Relaxed structures: F-43m InSb(110) on Pn-3m SiC2N4(110)

2 cells of InSb(110) on 1 of SiC2N4(110), with [001] along [001]; the film is strained by +1.7% and +1.7% in the plane and −1.2% along its normal. The learned potential PET-MAD placed the film on the substrate, for up to three pairs of terminations. DFT then relaxed up to 6 Å on each side of the interface, with the rest of the substrate held and the rest of the film rigid, and the same atoms of each slab alone.

The strained slab of F-43m InSb(110) alone (20 In and 20 Sb atoms), relaxed in r2SCAN+rVV10:
40
Lattice="6.6394 0 0 0 9.3895 0 0 0 34.56" pbc="T T F"
Sb 5.867 2.954 6.792
Sb 5.866 7.649 6.792
In 4.521 0.607 7.597
In 4.522 5.301 7.598
In 0.685 2.953 9.244
In 0.685 7.649 9.244
Sb 2.311 0.606 9.322
Sb 2.31 5.301 9.322
In 4.048 0.602 11.577
Sb 5.677 2.95 11.578
In 4.048 5.297 11.577
Sb 5.677 7.644 11.578
Sb 2.358 0.602 13.859
In 0.728 2.949 13.858
Sb 2.358 5.297 13.859
In 0.728 7.644 13.858
In 4.048 0.602 16.14
Sb 5.677 2.95 16.14
In 4.048 5.297 16.14
Sb 5.677 7.644 16.14
Sb 2.358 0.602 18.421
In 0.728 2.949 18.421
Sb 2.358 5.297 18.421
In 0.728 7.644 18.421
In 4.048 0.602 20.702
Sb 5.677 2.95 20.702
In 4.048 5.297 20.702
Sb 5.677 7.644 20.702
Sb 2.358 0.602 22.983
In 0.728 2.949 22.983
Sb 2.358 5.297 22.983
In 0.728 7.644 22.983
Sb 5.629 2.954 25.239
Sb 5.629 7.649 25.239
In 4.003 0.606 25.316
In 4.003 5.301 25.316
In 1.199 2.955 26.965
In 1.199 7.649 26.965
Sb 2.541 0.608 27.768
Sb 2.541 5.302 27.768
